Relaxed structures: Pmc21 AlInN2(010) [wurtzite (10-10)] on P21/m V2O5(001)

4 cells of AlInN2(010) on 3 of V2O5(001), with [100] along [100]; the film is strained by −0.8% and −5.0% in the plane and +2.2% along its normal. The learned potential PET-MAD placed the film on the substrate, for up to three pairs of terminations. DFT then relaxed up to 6 Å on each side of the interface, with the rest of the substrate held and the rest of the film rigid, and the same atoms of each slab alone.

The strained slab of Pmc21 AlInN2(010) [wurtzite (10-10)] alone (32 Al, 32 In and 64 N atoms), relaxed in r2SCAN+rVV10:
128
Lattice="0 6.2482 0 -10.6471 0 0 0 0 34.56" pbc="T T F"
N -9.239 2.789 6.563
N -3.916 2.789 6.563
N -9.24 5.913 6.563
N -3.916 5.913 6.563
In -7.209 2.789 6.704
In -1.885 2.789 6.704
In -7.209 5.913 6.704
In -1.885 5.913 6.704
Al -9.711 1.227 7.431
Al -4.388 1.227 7.431
Al -9.711 4.351 7.431
Al -4.388 4.351 7.431
N -6.241 1.227 7.703
N -0.918 1.227 7.703
N -6.241 4.351 7.703
N -0.918 4.351 7.703
N -8.906 1.227 9.188
N -3.583 1.227 9.188
N -8.906 4.351 9.188
N -3.583 4.351 9.188
Al -7.058 1.227 9.417
Al -1.734 1.227 9.417
Al -7.058 4.351 9.417
Al -1.734 4.351 9.417
N -6.525 2.789 10.317
N -1.202 2.79 10.317
N -6.525 5.914 10.317
N -1.202 5.914 10.317
In -9.689 2.789 10.367
In -4.365 2.789 10.366
In -9.689 5.913 10.366
In -4.365 5.913 10.366
In -7.04 2.792 12.4
In -1.716 2.792 12.4
In -7.04 5.916 12.4
In -1.716 5.916 12.4
N -9.196 2.784 12.473
N -3.872 2.784 12.473
N -9.196 5.909 12.473
N -3.872 5.909 12.473
Al -9.715 1.225 13.403
Al -4.391 1.225 13.403
Al -9.715 4.349 13.403
Al -4.391 4.349 13.403
N -6.252 1.235 13.579
N -0.928 1.235 13.579
N -6.252 4.359 13.579
N -0.928 4.359 13.579
N -8.913 1.233 15.09
N -3.589 1.233 15.09
N -8.913 4.357 15.09
N -3.589 4.357 15.09
Al -7.053 1.225 15.268
Al -1.729 1.225 15.268
Al -7.053 4.349 15.268
Al -1.729 4.349 15.268
N -6.535 2.785 16.198
N -1.212 2.785 16.198
N -6.535 5.909 16.198
N -1.212 5.909 16.198
In -9.701 2.79 16.272
In -4.378 2.79 16.272
In -9.701 5.914 16.272
In -4.378 5.914 16.272
In -7.04 2.792 18.292
In -1.716 2.792 18.292
In -7.04 5.916 18.292
In -1.716 5.916 18.292
N -9.196 2.784 18.365
N -3.872 2.784 18.365
N -9.196 5.909 18.365
N -3.872 5.909 18.365
Al -9.715 1.225 19.294
Al -4.391 1.225 19.294
Al -9.715 4.349 19.294
Al -4.391 4.349 19.294
N -6.252 1.235 19.471
N -0.928 1.235 19.471
N -6.252 4.359 19.471
N -0.928 4.359 19.471
N -8.913 1.233 20.982
N -3.589 1.233 20.982
N -8.913 4.357 20.982
N -3.589 4.357 20.982
Al -7.053 1.225 21.159
Al -1.729 1.225 21.159
Al -7.053 4.349 21.159
Al -1.729 4.349 21.159
N -6.535 2.785 22.09
N -1.212 2.785 22.09
N -6.535 5.909 22.09
N -1.212 5.909 22.09
In -9.701 2.79 22.163
In -4.378 2.79 22.163
In -9.701 5.914 22.163
In -4.378 5.914 22.163
N -9.182 2.788 24.239
In -7.025 2.787 24.186
N -3.858 2.788 24.239
In -1.702 2.787 24.186
N -9.182 5.912 24.239
In -7.025 5.911 24.186
N -3.858 5.912 24.239
In -1.702 5.911 24.186
Al -9.717 1.226 25.13
Al -4.394 1.226 25.13
Al -9.717 4.351 25.13
Al -4.394 4.351 25.13
N -6.243 1.226 25.366
N -0.92 1.226 25.366
N -6.243 4.35 25.366
N -0.92 4.35 25.366
N -8.9 1.225 26.847
N -3.577 1.225 26.847
N -8.9 4.349 26.847
N -3.577 4.349 26.847
Al -7.047 1.223 27.119
Al -1.724 1.223 27.119
Al -7.047 4.347 27.119
Al -1.724 4.347 27.119
In -9.874 2.787 27.833
In -4.55 2.787 27.833
In -9.874 5.912 27.833
In -4.55 5.912 27.833
N -6.573 2.786 27.993
N -1.249 2.786 27.993
N -6.573 5.91 27.993
N -1.249 5.91 27.993
